Relaxed point defects in BaAg4 (C2/m)

Each is one defect in a periodic cell, named by the atoms that it adds and removes. Nearby atoms may have rearranged, and its site needn't be the most stable one. Unless it was free, the lattice is the bulk crystal's, which may come from another functional.

One Ag vacancy (Ag47Ba12), relaxed in r2SCAN:
59
Lattice="-10.0894 0 -5.4362 -0.2337 6.6497 -11.2782 -0.2337 -6.6497 -11.2782" pbc="T T T"
Ag -3.736 0.026 -23.424
Ba -7.116 0.08 -22.421
Ag -7.165 -3.049 -21.03
Ag -3.201 0.514 -20.654
Ag -2.071 -1.871 -19.703
Ag -5.129 -1.457 -19.737
Ag -8.784 1.431 -19.625
Ag -5.601 1.553 -19.61
Ag -9.074 -1.604 -19.541
Ag -0.942 0.514 -18.752
Ag -3.173 2.709 -18.672
Ag -3.767 -3.317 -18.074
Ag -7.113 -0.208 -18.064
Ba -0.387 -3.307 -16.918
Ba -6.98 3.244 -16.867
Ba -3.801 -0.09 -16.786
Ba -10.197 6.56 -16.778
Ba -7.018 -3.406 -16.697
Ag -0.406 0.026 -15.982
Ag -3.568 3.267 -15.773
Ag -10.231 3.333 -15.49
Ag -3.626 -3.369 -15.338
Ag -7.145 -0.092 -15.265
Ag -1.95 1.547 -14.173
Ag -2.028 5.1 -14.093
Ag -8.397 -5.097 -13.954
Ag -1.959 -5.103 -13.955
Ag -8.897 -2.049 -14.045
Ag -5.206 -1.555 -13.965
Ag -1.88 -1.55 -14.035
Ag -5.299 1.745 -14.035
Ag -4.924 5.045 -14.023
Ag -5.214 -5.219 -13.939
Ag -8.481 1.922 -13.91
Ag -8.869 5.193 -13.827
Ag -0.283 3.28 -12.79
Ag -10.085 0.064 -12.583
Ag -6.854 -3.282 -12.537
Ag -3.59 0.093 -12.466
Ag -6.833 3.6 -12.534
Ag -0.34 -3.383 -12.355
Ba -3.629 -3.241 -11.253
Ba -0.295 0.002 -11.154
Ba -3.522 3.343 -11.21
Ba -6.882 0.081 -11.143
Ba -10.135 -3.241 -11.033
Ag -10.174 0.093 -9.82
Ag -6.91 -3.282 -9.748
Ag -3.679 0.064 -9.703
Ag -0.735 -3.94 -9.456
Ag -1.837 -1.562 -8.425
Ag -1.837 1.769 -8.425
Ag -5.283 1.922 -8.376
Ag -8.558 -1.555 -8.321
Ag -8.465 1.745 -8.25
Ag -4.867 -2.049 -8.241
Ag -6.62 -0.092 -7.021
Ba -3.38 0.002 -5.695
Ag -6.652 -0.208 -4.222

One Ba vacancy (Ag48Ba11), relaxed in r2SCAN:
59
Lattice="-10.0894 0 -5.4362 -0.2337 6.6497 -11.2782 -0.2337 -6.6497 -11.2782" pbc="T T T"
Ag -3.781 0 -23.691
Ag -10.328 0 -23.327
Ba -7.107 0 -22.305
Ag -3.77 0 -20.941
Ag -1.741 -1.441 -19.708
Ag -1.741 1.441 -19.708
Ag -5.63 -1.556 -19.573
Ag -5.63 1.556 -19.573
Ag -8.646 -1.54 -19.5
Ag -8.646 1.54 -19.5
Ag -3.614 -3.135 -18.464
Ag -3.614 3.135 -18.464
Ag -10.343 -3.296 -18.075
Ag -10.343 3.296 -18.075
Ag -7.068 0 -17.777
Ba -7.036 -3.453 -16.9
Ba -7.036 3.453 -16.9
Ba -3.709 0 -16.802
Ag -3.691 -3.526 -15.751
Ag -3.691 3.526 -15.751
Ag -0.586 0 -15.175
Ag -6.814 0 -15.069
Ag -1.937 -5.074 -14.101
Ag -2.204 -1.995 -14.05
Ag -2.204 1.995 -14.05
Ag -1.937 5.074 -14.101
Ag -5.278 -5.099 -13.996
Ag -5.278 -2.084 -13.996
Ag -5.278 2.084 -13.996
Ag -5.278 5.099 -13.996
Ag -8.62 -5.074 -13.891
Ag -8.353 -1.995 -13.942
Ag -8.353 1.995 -13.942
Ag -8.62 5.074 -13.891
Ag -3.743 0 -12.923
Ag -9.971 0 -12.818
Ag -6.866 -3.526 -12.242
Ag -6.866 3.526 -12.242
Ba -0.234 0 -11.278
Ba -6.848 0 -11.19
Ba -3.521 -3.453 -11.093
Ba -3.521 3.453 -11.093
Ag -3.489 0 -10.216
Ag -0.214 -3.296 -9.917
Ag -0.214 3.296 -9.917
Ag -6.943 -3.135 -9.529
Ag -6.943 3.135 -9.529
Ag -1.911 -1.54 -8.492
Ag -1.911 1.54 -8.492
Ag -4.927 -1.556 -8.42
Ag -4.927 1.556 -8.42
Ag -8.816 -1.441 -8.285
Ag -8.816 1.441 -8.285
Ag -6.787 0 -7.052
Ba -3.45 0 -5.687
Ba -0.117 -3.325 -5.639
Ba -0.117 3.325 -5.639
Ag -0.229 0 -4.666
Ag -6.776 0 -4.302
